Relaxed structures: P3221 SiO2(10-10) on R-3c LaAlO3(11-20)

3 cells of SiO2(10-10) on 2 of LaAlO3(11-20), with [0001] along [1-10-1]; the film is strained by +3.4% and −0.8% in the plane and −0.4% along its normal. The learned potential PET-MAD placed the film on the substrate, for up to three pairs of terminations. DFT then relaxed up to 6 Å on each side of the interface, with the rest of the substrate held and the rest of the film rigid, and the same atoms of each slab alone.

The interface (28 Al, 28 La, 174 O and 45 Si atoms), relaxed in r2SCAN+rVV10:
275
Lattice="5.3394 0 0 -0.0407 15.1165 0 0 0 53.76" pbc="T T F"
O 1.657 0.021 6.946
O 1.637 7.579 6.946
O 1.631 3.772 6.99
O 1.61 11.33 6.99
O 5.159 5.679 7.793
O 5.139 13.237 7.793
La 2.603 1.896 7.933
La 2.596 5.682 7.914
La 2.583 9.454 7.933
La 2.575 13.24 7.914
O 5.227 1.883 7.959
Al 0.149 7.535 8.037
O 5.207 9.441 7.959
Al 0.129 15.093 8.037
Al 0.139 3.81 8.06
Al 0.118 11.368 8.06
O 3.912 3.824 9.142
O 3.891 11.382 9.142
O 3.961 7.517 9.221
O 3.941 15.075 9.221
O 1.189 3.871 9.531
O 1.243 7.45 9.463
O 1.169 11.429 9.531
O 1.223 15.008 9.463
O 2.647 1.891 10.534
O 2.627 9.449 10.534
Al 2.665 0.006 10.658
La 5.32 1.877 10.661
Al 2.667 3.773 10.657
La 5.282 5.689 10.685
Al 2.644 7.564 10.658
La 5.3 9.436 10.661
Al 2.647 11.331 10.657
La 5.261 13.247 10.685
O 2.71 5.666 10.776
O 2.69 13.225 10.776
O 4.091 3.672 11.9
O 4.071 11.23 11.9
O 1.333 0.093 12.011
O 3.996 0.099 12.005
O 1.313 7.651 12.011
O 3.975 7.658 12.005
O 1.436 3.693 12.12
O 1.416 11.251 12.12
O -0.015 5.669 13.185
O -0.036 13.227 13.185
Al 0 0 13.335
La 2.665 1.89 13.335
Al -0.01 3.779 13.335
La 2.654 5.669 13.335
Al -0.02 7.558 13.335
La 2.644 9.448 13.335
Al -0.031 11.337 13.335
La 2.634 13.227 13.335
O -0.005 1.89 13.486
O -0.025 9.448 13.486
O 3.919 3.885 14.597
O 1.39 7.452 14.597
O 3.899 11.444 14.597
O 1.37 15.01 14.597
O 1.249 3.885 14.748
O 4.06 7.452 14.748
O 1.229 11.444 14.748
O 4.039 15.01 14.748
O 2.665 1.89 15.859
O 2.644 9.448 15.859
Al 2.67 0 16.01
La -0.005 1.89 16.01
Al 2.659 3.779 16.01
La -0.015 5.669 16.01
Al 2.649 7.558 16.01
La -0.025 9.448 16.01
Al 2.639 11.337 16.01
La -0.036 13.227 16.01
O 2.654 5.669 16.16
O 2.634 13.227 16.16
O 1.26 0.106 17.272
O 4.07 3.673 17.272
O 1.239 7.665 17.272
O 4.049 11.231 17.272
O 3.929 0.106 17.422
O 1.4 3.673 17.422
O 3.909 7.665 17.422
O 1.38 11.231 17.422
O -0.015 5.669 18.534
O -0.036 13.227 18.534
Al 0 0 18.685
La 2.665 1.89 18.685
Al -0.01 3.779 18.685
La 2.654 5.669 18.685
Al -0.02 7.558 18.685
La 2.644 9.448 18.685
Al -0.031 11.337 18.685
La 2.634 13.227 18.685
O -0.005 1.89 18.835
O -0.025 9.448 18.835
O 1.333 3.87 20.01
O 1.351 7.45 19.998
O 1.324 11.439 19.97
O 3.965 11.425 20
O 1.328 15.073 20.006
O 4.014 3.864 20.066
O 4.023 7.441 20.067
O 4.008 15.042 20.074
O 2.698 1.899 21.284
Al 2.637 3.786 21.338
O 2.662 9.429 21.259
Al 2.606 11.358 21.32
La -0.004 1.82 21.361
La -0.008 5.713 21.361
Al 2.665 7.556 21.368
La 5.294 9.461 21.402
O 2.626 13.247 21.448
La 5.294 13.2 21.41
Al 2.646 15.09 21.373
O 2.65 5.651 21.465
O 1.161 11.275 22.493
O 1.306 3.692 22.609
O 1.338 7.588 22.742
O 3.873 11.316 22.711
O 1.349 0.066 22.76
O 3.985 0.126 22.763
O 3.963 7.504 22.755
O 3.88 3.752 22.957
La 2.631 1.805 23.936
Al 0.109 3.76 23.922
O 0.098 5.639 23.9
La 2.617 5.763 23.939
O 5.187 9.421 23.914
O 5.19 13.253 23.862
La 2.652 9.578 24.008
Al 0.011 11.324 24.049
O 0.062 1.916 24.06
Al -0.012 7.596 24.116
La 2.654 13.137 24.057
Al 5.294 15.101 24.16
O 1.551 11.361 24.932
O 1.246 3.858 25.33
O 4.144 11.3 25.41
O 4.034 0.243 25.509
O 4.083 7.161 25.47
O 1.391 7.927 25.472
O 1.286 14.773 25.524
O 2.987 2.426 26.429
O 3.011 5.058 26.628
Si 2.044 3.74 26.706
Si 3.381 11.372 26.806
O 2.668 12.843 26.769
Si 3.714 1.008 26.894
Si 3.735 6.512 26.904
Si 1.75 8.563 26.933
O 2.508 9.99 26.912
Si 1.691 14.127 26.963
O 2.654 0.12 27.727
O 2.764 7.532 27.66
O 4.898 1.52 27.84
O 0.487 13.579 27.876
O 4.874 6.218 27.991
O 0.516 8.606 27.963
O 1.185 3.56 28.054
O 4.322 11.43 28.145
Si 0.325 2.46 28.91
Si 0.034 12.402 28.899
Si 0.193 7.36 28.953
O 1.232 11.481 29.522
O 1.309 1.434 29.629
O 1.342 6.448 29.602
O 4.726 3.2 30.008
O 4.753 8.117 30.13
O 4.752 13.247 30.126
O 2.515 4.36 30.735
O 2.524 9.425 30.694
O 2.49 14.44 30.721
Si 1.846 10.888 30.913
Si 1.896 0.785 30.963
Si 1.886 5.832 30.966
Si 3.636 3.304 31.238
Si 3.623 8.343 31.238
Si 3.609 13.382 31.238
O 3.001 1.836 31.467
O 2.987 6.875 31.467
O 2.974 11.914 31.467
O 0.7 0.692 32.034
O 0.687 5.73 32.034
O 0.673 10.769 32.034
O 4.243 3.843 32.632
O 4.23 8.881 32.632
O 4.216 13.92 32.632
Si 0.086 4.79 33.197
Si 0.072 9.829 33.197
Si 0.058 14.868 33.197
O 1.267 3.841 33.76
O 1.253 8.879 33.76
O 1.24 13.918 33.76
O 4.838 0.697 34.358
O 4.825 5.736 34.358
O 4.811 10.774 34.358
O 2.525 1.835 34.92
O 2.511 6.874 34.92
O 2.498 11.912 34.92
Si 1.882 3.3 35.149
Si 1.869 8.339 35.149
Si 1.855 13.378 35.149
Si 3.643 0.785 35.444
Si 3.63 5.823 35.444
Si 3.616 10.862 35.444
O 2.994 4.355 35.673
O 2.981 9.394 35.673
O 2.967 14.433 35.673
O 0.693 3.211 36.24
O 0.68 8.25 36.24
O 0.666 13.289 36.24
O 4.25 1.323 36.838
O 4.236 6.362 36.838
O 4.223 11.401 36.838
Si 0.092 2.271 37.403
Si 0.079 7.309 37.403
Si 0.065 12.348 37.403
O 1.274 1.321 37.966
O 1.26 6.36 37.966
O 1.246 11.399 37.966
O 4.832 3.216 38.564
O 4.818 8.255 38.564
O 4.804 13.294 38.564
O 2.518 4.354 39.126
O 2.505 9.393 39.126
O 2.491 14.432 39.126
Si 1.889 0.781 39.355
Si 1.876 5.819 39.355
Si 1.862 10.858 39.355
Si 3.636 3.304 39.65
Si 3.623 8.343 39.65
Si 3.609 13.382 39.65
O 3.001 1.836 39.879
O 2.987 6.875 39.879
O 2.974 11.914 39.879
O 0.7 0.692 40.446
O 0.687 5.73 40.446
O 0.673 10.769 40.446
O 4.251 3.838 41.046
O 4.238 8.877 41.046
O 4.224 13.915 41.046
Si 0.1 4.777 41.605
Si 0.086 9.816 41.605
Si 0.073 14.855 41.605
O 1.29 3.836 42.169
O 1.276 8.875 42.169
O 1.263 13.914 42.169
O 4.879 0.672 42.788
O 4.865 5.711 42.788
O 4.851 10.749 42.788
O 2.648 1.931 43.366
O 2.635 6.97 43.366
O 2.621 12.009 43.366
Si 1.918 3.354 43.572
Si 1.904 8.393 43.572
Si 1.891 13.432 43.572
Si 3.703 0.827 43.886
Si 3.689 5.866 43.886
Si 3.676 10.904 43.886
O 2.947 4.46 44.124
O 2.933 9.499 44.124
O 2.92 14.538 44.124
O 0.702 3.156 44.637
O 0.688 8.194 44.637
O 0.675 13.233 44.637
O 4.38 1.28 45.283
O 4.366 6.319 45.283
O 4.353 11.358 45.283
Si 0.413 1.984 45.715
Si 0.4 7.023 45.715
Si 0.386 12.062 45.715
O 1.329 1.561 46.834
O 1.316 6.6 46.834
O 1.302 11.639 46.834

The strained slab of P3221 SiO2(10-10) alone (90 O and 45 Si atoms), relaxed in r2SCAN+rVV10:
135
Lattice="5.3394 0 0 -0.0407 15.1165 0 0 0 34.56" pbc="T T F"
O 4.614 6.887 6.893
O 5.097 0.839 6.971
O 2.053 7.663 7.433
O 5.285 10.04 7.393
O 3.348 12.346 7.437
O 2.877 2.439 7.522
Si 3.391 6.729 7.806
Si 3.906 1.137 7.878
O 2.65 5.142 7.94
Si 1.262 9 7.911
O 2.542 10.046 8.034
Si 3.953 10.801 8.004
Si 2.16 3.688 8.14
Si 2.405 13.434 8.117
O 2.803 14.934 8.132
O 1.049 13.097 8.884
O 0.915 3.389 9.074
O 0.702 8.602 9.35
O 4.265 1.566 9.444
O 3.927 6.875 9.425
O 4.369 11.386 9.473
Si 0.15 2.353 10.11
Si 5.3 7.403 10.118
Si 0.181 12.323 10.096
O 1.062 6.293 10.644
O 1.265 1.325 10.67
O 1.317 11.4 10.712
O 4.784 13.286 11.186
O 4.865 3.241 11.305
O 4.892 8.239 11.436
O 2.532 4.379 11.799
O 2.52 9.396 11.825
O 2.502 14.445 11.816
Si 1.831 5.85 12.016
Si 1.882 0.794 12.061
Si 1.878 10.834 12.1
Si 3.631 3.308 12.362
Si 3.618 8.346 12.362
Si 3.604 13.385 12.362
O 2.996 1.839 12.59
O 2.982 6.878 12.59
O 2.969 11.917 12.59
O 0.695 0.695 13.158
O 0.681 5.734 13.158
O 0.668 10.773 13.158
O 4.238 3.846 13.756
O 4.224 8.885 13.756
O 4.211 13.924 13.756
Si 0.081 4.793 14.32
Si 0.067 9.832 14.32
Si 0.053 14.871 14.32
O 1.262 3.844 14.883
O 1.248 8.883 14.883
O 1.235 13.922 14.883
O 4.833 0.7 15.481
O 4.82 5.739 15.481
O 4.806 10.778 15.481
O 2.52 1.838 16.043
O 2.506 6.877 16.043
O 2.493 11.916 16.043
Si 1.877 3.304 16.272
Si 1.864 8.342 16.272
Si 1.85 13.381 16.272
Si 3.638 0.788 16.568
Si 3.624 5.827 16.568
Si 3.611 10.866 16.568
O 2.989 4.359 16.796
O 2.976 9.398 16.796
O 2.962 14.437 16.796
O 0.688 3.215 17.364
O 0.675 8.253 17.364
O 0.661 13.292 17.364
O 4.245 1.327 17.962
O 4.231 6.365 17.962
O 4.218 11.404 17.962
Si 0.087 2.274 18.526
Si 0.074 7.313 18.526
Si 0.06 12.352 18.526
O 1.268 1.325 19.089
O 1.255 6.364 19.089
O 1.241 11.402 19.089
O 4.826 3.22 19.687
O 4.813 8.258 19.687
O 4.799 13.297 19.687
O 2.513 4.358 20.249
O 2.5 9.396 20.249
O 2.486 14.435 20.249
Si 1.884 0.784 20.479
Si 1.871 5.823 20.479
Si 1.857 10.862 20.479
Si 3.631 3.308 20.774
Si 3.618 8.346 20.774
Si 3.604 13.385 20.774
O 2.996 1.839 21.002
O 2.982 6.878 21.002
O 2.969 11.917 21.002
O 0.695 0.695 21.57
O 0.681 5.734 21.57
O 0.668 10.773 21.57
O 4.246 3.841 22.169
O 4.233 8.88 22.169
O 4.219 13.919 22.169
Si 0.095 4.781 22.728
Si 0.081 9.82 22.728
Si 0.068 14.858 22.728
O 1.285 3.839 23.292
O 1.271 8.878 23.292
O 1.258 13.917 23.292
O 4.874 0.675 23.911
O 4.86 5.714 23.911
O 4.846 10.753 23.911
O 2.643 1.935 24.49
O 2.63 6.974 24.49
O 2.616 12.012 24.49
Si 1.913 3.358 24.696
Si 1.899 8.396 24.696
Si 1.886 13.435 24.696
Si 3.698 0.83 25.01
Si 3.684 5.869 25.01
Si 3.67 10.908 25.01
O 2.942 4.463 25.247
O 2.928 9.502 25.247
O 2.915 14.541 25.247
O 0.697 3.159 25.76
O 0.683 8.198 25.76
O 0.67 13.237 25.76
O 4.375 1.284 26.407
O 4.361 6.322 26.407
O 4.348 11.361 26.407
Si 0.408 1.988 26.839
Si 0.395 7.027 26.839
Si 0.381 12.065 26.839
O 1.324 1.564 27.958
O 1.311 6.603 27.958
O 1.297 11.642 27.958

The interface (28 Al, 28 La, 174 O and 45 Si atoms), relaxed in r2SCAN+rVV10:
275
Lattice="5.3394 0 0 -0.0407 15.1165 0 0 0 53.76" pbc="T T F"
O 1.689 0.021 6.955
O 3.636 3.759 6.957
O 1.669 7.579 6.955
O 3.615 11.317 6.957
La 2.665 1.893 7.94
O -0.015 5.668 7.85
La 2.654 5.67 7.896
La 2.645 9.451 7.94
O -0.035 13.226 7.85
La 2.633 13.228 7.896
O -0.003 1.89 7.983
Al 5.11 3.799 8.045
Al 0.199 7.539 8.044
O -0.024 9.448 7.983
Al 5.09 11.357 8.045
Al 0.179 15.097 8.044
O 1.404 3.832 9.109
O 3.905 7.505 9.104
O 1.383 11.39 9.109
O 3.885 15.063 9.104
O 4.12 3.844 9.534
O 1.188 7.489 9.533
O 4.1 11.403 9.534
O 1.168 15.048 9.533
O 2.665 1.889 10.542
O 2.645 9.447 10.542
Al 2.655 0.007 10.659
La 5.334 1.892 10.664
Al 2.674 3.772 10.66
La 5.323 5.67 10.678
Al 2.634 7.566 10.659
La 5.313 9.45 10.664
Al 2.654 11.33 10.66
La 5.303 13.229 10.678
O 2.656 5.67 10.765
O 2.636 13.228 10.765
O 4.045 0.082 11.952
O 1.286 3.697 11.955
O 4.024 7.64 11.952
O 1.266 11.255 11.955
O 1.388 0.105 12.062
O 3.943 3.671 12.062
O 1.367 7.663 12.062
O 3.923 11.23 12.062
O -0.015 5.669 13.187
O -0.036 13.227 13.187
Al 0 0 13.337
La 2.665 1.89 13.337
Al -0.01 3.779 13.337
La 2.654 5.669 13.337
Al -0.02 7.558 13.337
La 2.644 9.448 13.337
Al -0.031 11.337 13.337
La 2.634 13.227 13.337
O -0.005 1.89 13.488
O -0.025 9.448 13.488
O 3.919 3.885 14.599
O 1.39 7.452 14.599
O 3.899 11.444 14.599
O 1.37 15.01 14.599
O 1.249 3.885 14.75
O 4.06 7.452 14.75
O 1.229 11.444 14.75
O 4.039 15.01 14.75
O 2.665 1.89 15.862
O 2.644 9.448 15.862
Al 2.67 0 16.012
La -0.005 1.89 16.012
Al 2.659 3.779 16.012
La -0.015 5.669 16.012
Al 2.649 7.558 16.012
La -0.025 9.448 16.012
Al 2.639 11.337 16.012
La -0.036 13.227 16.012
O 2.654 5.669 16.163
O 2.634 13.227 16.163
O 1.26 0.106 17.274
O 4.07 3.673 17.274
O 1.239 7.665 17.274
O 4.049 11.231 17.274
O 3.929 0.106 17.425
O 1.4 3.673 17.425
O 3.909 7.665 17.425
O 1.38 11.231 17.425
O -0.015 5.669 18.536
O -0.036 13.227 18.536
Al 0 0 18.687
La 2.665 1.89 18.687
Al -0.01 3.779 18.687
La 2.654 5.669 18.687
Al -0.02 7.558 18.687
La 2.644 9.448 18.687
Al -0.031 11.337 18.687
La 2.634 13.227 18.687
O -0.005 1.89 18.837
O -0.025 9.448 18.837
O 1.399 15.002 19.912
O 1.335 3.878 19.975
O 3.98 3.896 19.985
O 1.331 7.504 20.045
O 3.952 11.411 20.041
O 4.01 7.488 20.076
O 1.268 11.425 20.075
O 4.064 14.981 20.119
O 2.726 1.874 21.2
La 5.31 1.949 21.33
Al 2.633 3.81 21.304
O 2.639 9.458 21.313
Al 2.643 15.102 21.328
La 5.314 5.672 21.401
Al 2.671 7.551 21.407
La -0.019 9.415 21.447
Al 2.616 11.329 21.386
La -0.024 13.193 21.36
O 2.64 5.697 21.48
O 2.619 13.198 21.476
O 1.296 0.109 22.525
O 1.208 3.688 22.49
O 3.9 3.724 22.673
O 4.008 7.71 22.763
O 1.305 11.254 22.774
O 1.365 7.641 22.878
O 3.942 11.289 22.883
O 3.838 15.051 22.867
Al 0.1 0.059 23.845
O 5.175 5.635 23.786
O 5.192 1.843 23.869
La 2.629 2.037 23.913
O 0.131 13.313 23.855
Al 0.02 3.738 24.028
La 2.663 9.414 24.012
La 2.597 13.222 23.955
La 2.683 5.553 24.051
Al 5.307 7.47 24.222
Al 0.011 11.382 24.21
O 0 9.454 24.279
O 1.541 3.747 24.95
O 1.275 0.187 25.259
O 4.139 3.68 25.378
O 1.457 11.418 25.429
O 3.898 7.512 25.499
O 1.192 6.795 25.609
O 4.171 12.035 25.594
O 3.1 14.3 26.466
O 2.79 1.862 26.632
O 2.727 9.51 26.568
Si 2.041 0.412 26.658
Si 3.426 3.411 26.782
Si 1.86 10.865 26.894
Si 3.81 12.869 26.926
O 2.571 4.758 27.041
Si 1.557 6.037 27.002
Si 3.475 8.087 26.957
O 2.744 11.944 27.707
O 0.313 5.49 27.849
O 2.457 7.146 27.762
O 0.646 10.506 27.862
O 1.123 0.356 27.973
O 4.616 8.379 28.04
O 4.905 13.362 27.962
O 4.364 3.265 28.121
Si 0.026 4.283 28.892
Si 0.139 9.404 28.917
Si 0.29 14.426 28.928
O 1.254 3.385 29.501
O 1.281 8.527 29.614
O 1.368 13.48 29.612
O 4.754 0.095 30.012
O 4.789 5.118 30.144
O 4.711 10.248 30.051
O 2.548 1.347 30.698
O 2.526 6.375 30.702
O 2.485 11.382 30.743
Si 1.872 2.816 30.902
Si 1.876 7.84 30.938
Si 1.885 12.851 30.973
Si 3.651 0.267 31.228
Si 3.637 5.305 31.228
Si 3.624 10.344 31.228
O 3.002 3.837 31.457
O 2.988 8.876 31.457
O 2.975 13.915 31.457
O 0.701 2.693 32.025
O 0.688 7.732 32.025
O 0.674 12.771 32.025
O 4.258 0.805 32.622
O 4.244 5.844 32.622
O 4.231 10.883 32.622
Si 0.1 1.753 33.187
Si 0.087 6.791 33.187
Si 0.073 11.83 33.187
O 1.281 0.803 33.75
O 1.268 5.842 33.75
O 1.254 10.881 33.75
O 4.839 2.698 34.348
O 4.826 7.737 34.348
O 4.812 12.776 34.348
O 2.526 3.836 34.91
O 2.513 8.875 34.91
O 2.499 13.914 34.91
Si 1.897 0.263 35.139
Si 1.884 5.302 35.139
Si 1.87 10.34 35.139
Si 3.644 2.786 35.434
Si 3.631 7.825 35.434
Si 3.617 12.864 35.434
O 3.009 1.318 35.663
O 2.995 6.357 35.663
O 2.982 11.396 35.663
O 0.708 0.174 36.23
O 0.694 5.212 36.23
O 0.681 10.251 36.23
O 4.251 3.325 36.828
O 4.237 8.363 36.828
O 4.224 13.402 36.828
Si 0.093 4.272 37.393
Si 0.08 9.311 37.393
Si 0.066 14.35 37.393
O 1.275 3.323 37.956
O 1.261 8.361 37.956
O 1.248 13.4 37.956
O 4.846 0.179 38.554
O 4.833 5.218 38.554
O 4.819 10.257 38.554
O 2.533 1.317 39.116
O 2.519 6.356 39.116
O 2.506 11.395 39.116
Si 1.89 2.782 39.345
Si 1.877 7.821 39.345
Si 1.863 12.86 39.345
Si 3.651 0.267 39.64
Si 3.637 5.305 39.64
Si 3.624 10.344 39.64
O 3.002 3.837 39.869
O 2.988 8.876 39.869
O 2.975 13.915 39.869
O 0.701 2.693 40.437
O 0.688 7.732 40.437
O 0.674 12.771 40.437
O 4.266 0.8 41.036
O 4.252 5.839 41.036
O 4.239 10.878 41.036
Si 0.114 1.74 41.595
Si 0.101 6.779 41.595
Si 0.087 11.818 41.595
O 1.304 0.798 42.159
O 1.291 5.837 42.159
O 1.277 10.876 42.159
O 4.88 2.673 42.778
O 4.866 7.712 42.778
O 4.853 12.751 42.778
O 2.65 3.933 43.356
O 2.636 8.972 43.356
O 2.622 14.01 43.356
Si 1.933 0.317 43.562
Si 1.919 5.356 43.562
Si 1.905 10.395 43.562
Si 3.704 2.828 43.876
Si 3.69 7.867 43.876
Si 3.677 12.906 43.876
O 2.961 1.423 44.114
O 2.948 6.461 44.114
O 2.934 11.5 44.114
O 0.717 0.118 44.627
O 0.703 5.157 44.627
O 0.69 10.196 44.627
O 4.381 3.281 45.273
O 4.367 8.32 45.273
O 4.354 13.359 45.273
Si 0.414 3.986 45.705
Si 0.401 9.024 45.705
Si 0.387 14.063 45.705
O 1.331 3.562 46.824
O 1.317 8.601 46.824
O 1.303 13.64 46.824

The interface (28 Al, 28 La, 174 O and 45 Si atoms), relaxed in r2SCAN+rVV10:
275
Lattice="5.3394 0 0 -0.0407 15.1165 0 0 0 53.76" pbc="T T F"
O 3.661 0.018 6.965
O 1.663 3.761 6.962
O 3.64 7.576 6.965
O 1.642 11.319 6.962
La 2.662 1.891 7.93
O -0.013 5.671 7.869
La 2.653 5.672 7.888
La 2.642 9.449 7.93
O -0.034 13.23 7.869
La 2.632 13.231 7.888
O -0.005 1.888 7.993
O -0.025 9.446 7.993
Al 0.2 3.797 8.055
Al 5.107 7.542 8.056
Al 0.18 11.356 8.055
Al 5.086 15.1 8.056
O 3.891 3.825 9.065
O 1.415 7.513 9.074
O 3.871 11.383 9.065
O 1.394 15.071 9.074
O 1.177 3.83 9.565
O 4.129 7.504 9.565
O 1.157 11.388 9.565
O 4.109 15.062 9.565
O 2.667 1.89 10.549
O 2.646 9.448 10.549
Al 2.667 0.007 10.653
La -0.005 1.89 10.656
Al 2.662 3.771 10.651
La -0.015 5.671 10.676
O 2.654 5.668 10.744
Al 2.647 7.565 10.653
La -0.025 9.449 10.656
Al 2.641 11.329 10.651
La -0.035 13.229 10.676
O 2.633 13.226 10.744
O 1.22 0.08 11.869
O 4.11 3.7 11.867
O 1.199 7.638 11.869
O 4.09 11.258 11.867
O 3.873 0.086 12.134
O 1.455 3.691 12.134
O 3.853 7.644 12.134
O 1.435 11.249 12.134
O -0.015 5.669 13.179
O -0.036 13.227 13.179
Al 0 0 13.33
La 2.665 1.89 13.33
Al -0.01 3.779 13.33
La 2.654 5.669 13.33
Al -0.02 7.558 13.33
La 2.644 9.448 13.33
Al -0.031 11.337 13.33
La 2.634 13.227 13.33
O -0.005 1.89 13.48
O -0.025 9.448 13.48
O 3.919 3.885 14.592
O 1.39 7.452 14.592
O 3.899 11.444 14.592
O 1.37 15.01 14.592
O 1.249 3.885 14.742
O 4.06 7.452 14.742
O 1.229 11.444 14.742
O 4.039 15.01 14.742
O 2.665 1.89 15.854
O 2.644 9.448 15.854
Al 2.67 0 16.005
La -0.005 1.89 16.005
Al 2.659 3.779 16.005
La -0.015 5.669 16.005
Al 2.649 7.558 16.005
La -0.025 9.448 16.005
Al 2.639 11.337 16.005
La -0.036 13.227 16.005
O 2.654 5.669 16.155
O 2.634 13.227 16.155
O 1.26 0.106 17.267
O 4.07 3.673 17.267
O 1.239 7.665 17.267
O 4.049 11.231 17.267
O 3.929 0.106 17.417
O 1.4 3.673 17.417
O 3.909 7.665 17.417
O 1.38 11.231 17.417
O -0.015 5.669 18.529
O -0.036 13.227 18.529
Al 0 0 18.679
La 2.665 1.89 18.679
Al -0.01 3.779 18.679
La 2.654 5.669 18.679
Al -0.02 7.558 18.679
La 2.644 9.448 18.679
Al -0.031 11.337 18.679
La 2.634 13.227 18.679
O -0.005 1.89 18.83
O -0.025 9.448 18.83
O 3.885 3.868 19.903
O 1.44 7.508 19.884
O 1.41 15.042 19.899
O 3.924 11.449 19.982
O 1.226 3.825 20.128
O 4.085 7.461 20.116
O 1.243 11.398 20.095
O 4.08 15.009 20.143
O 2.731 1.872 21.275
La 5.326 1.935 21.33
Al 2.663 3.804 21.348
Al 2.643 7.547 21.333
O 2.724 9.466 21.293
Al 2.635 15.088 21.331
O 2.59 5.666 21.449
La 5.315 5.686 21.405
La 5.306 9.456 21.4
Al 2.643 11.343 21.369
La -0.02 13.191 21.367
O 2.573 13.219 21.43
O 1.276 0.1 22.537
O 4.094 3.759 22.529
O 1.165 7.665 22.489
O 3.87 7.541 22.813
O 1.377 11.26 22.797
O 4.019 11.436 22.751
O 1.417 3.671 22.862
O 3.833 14.988 22.915
Al 0.125 0.02 23.904
O 5.142 1.802 23.886
La 2.621 1.933 23.909
O 0.041 5.616 23.889
O 0.209 13.3 23.95
La 2.641 5.742 24.026
La 2.66 9.34 24.006
O 5.192 9.486 24.036
La 2.639 13.149 23.956
Al 5.22 3.747 24.056
Al 0.061 7.55 24.093
Al 0.047 11.332 24.152
O 1.621 7.552 24.995
O 3.553 3.722 25.092
O 1.434 0.191 25.315
O 4.243 7.379 25.508
O 1.514 11.186 25.487
O 4.245 11.841 25.533
O 0.446 3.401 25.806
O 3.359 14.146 26.337
O 3.285 1.669 26.492
Si 4.318 3.138 26.539
Si 2.382 0.311 26.637
O 3.123 9.456 26.627
Si 3.749 7.981 26.875
Si 2.087 10.697 26.916
Si 4.019 12.724 26.855
O 3.607 4.532 27.354
O 2.574 6.994 27.482
Si 2.433 5.462 27.68
O 2.908 11.873 27.677
O 5.211 13.168 27.829
O 1.006 10.109 27.948
O 1.593 0.058 28.039
O 4.908 2.699 28.097
O 1.039 4.958 28.123
O 4.787 8.032 28.12
Si 0.468 8.97 28.936
Si 0.662 14.1 28.895
Si 0.449 3.682 28.979
O 1.69 2.847 29.574
O 1.577 8.003 29.616
O 1.609 13.05 29.649
O 5.058 14.817 30.022
O 5.115 9.783 30.139
O 5.128 4.573 30.162
O 2.905 5.91 30.647
O 2.844 10.912 30.743
O 2.872 0.825 30.77
Si 2.214 7.373 30.948
Si 2.251 2.293 30.97
Si 2.213 12.387 30.965
Si 3.99 4.817 31.253
Si 3.976 9.856 31.253
Si 3.963 14.895 31.253
O 3.354 3.349 31.482
O 3.341 8.388 31.482
O 3.327 13.427 31.482
O 1.054 2.205 32.049
O 1.04 7.243 32.049
O 1.026 12.282 32.049
O 4.61 0.317 32.647
O 4.597 5.356 32.647
O 4.583 10.394 32.647
Si 0.453 1.264 33.212
Si 0.439 6.303 33.212
Si 0.425 11.342 33.212
O 1.634 0.315 33.775
O 1.62 5.354 33.775
O 1.607 10.392 33.775
O 5.192 2.21 34.373
O 5.178 7.249 34.373
O 5.165 12.287 34.373
O 2.878 3.348 34.935
O 2.865 8.387 34.935
O 2.851 13.425 34.935
Si 2.236 4.813 35.164
Si 2.222 9.852 35.164
Si 2.209 14.891 35.164
Si 3.997 2.298 35.459
Si 3.983 7.336 35.459
Si 3.969 12.375 35.459
O 3.361 0.83 35.688
O 3.348 5.868 35.688
O 3.334 10.907 35.688
O 1.047 4.724 36.255
O 1.033 9.763 36.255
O 1.02 14.802 36.255
O 4.603 2.836 36.853
O 4.59 7.875 36.853
O 4.576 12.914 36.853
Si 0.446 3.784 37.418
Si 0.432 8.822 37.418
Si 0.419 13.861 37.418
O 1.627 2.834 37.981
O 1.613 7.873 37.981
O 1.6 12.912 37.981
O 5.185 4.729 38.578
O 5.171 9.768 38.578
O 5.158 14.807 38.578
O 2.885 0.828 39.141
O 2.872 5.867 39.141
O 2.858 10.906 39.141
Si 2.243 2.294 39.37
Si 2.229 7.333 39.37
Si 2.216 12.371 39.37
Si 3.99 4.817 39.665
Si 3.976 9.856 39.665
Si 3.963 14.895 39.665
O 3.354 3.349 39.894
O 3.341 8.388 39.894
O 3.327 13.427 39.894
O 1.054 2.205 40.462
O 1.04 7.243 40.462
O 1.026 12.282 40.462
O 4.618 0.312 41.061
O 4.605 5.351 41.061
O 4.591 10.39 41.061
Si 0.467 1.251 41.62
Si 0.453 6.29 41.62
Si 0.44 11.329 41.62
O 1.657 0.31 42.184
O 1.643 5.349 42.184
O 1.63 10.388 42.184
O 5.232 2.185 42.803
O 5.218 7.224 42.803
O 5.205 12.262 42.803
O 3.002 3.444 43.381
O 2.988 8.483 43.381
O 2.975 13.522 43.381
Si 2.271 4.867 43.587
Si 2.258 9.906 43.587
Si 2.244 14.945 43.587
Si 4.056 2.34 43.901
Si 4.043 7.379 43.901
Si 4.029 12.417 43.901
O 3.314 0.934 44.139
O 3.3 5.973 44.139
O 3.287 11.012 44.139
O 1.055 4.669 44.652
O 1.042 9.708 44.652
O 1.028 14.746 44.652
O 4.733 2.793 45.298
O 4.72 7.832 45.298
O 4.706 12.871 45.298
Si 0.767 3.497 45.73
Si 0.753 8.536 45.73
Si 0.74 13.575 45.73
O 1.683 3.074 46.849
O 1.669 8.113 46.849
O 1.656 13.152 46.849
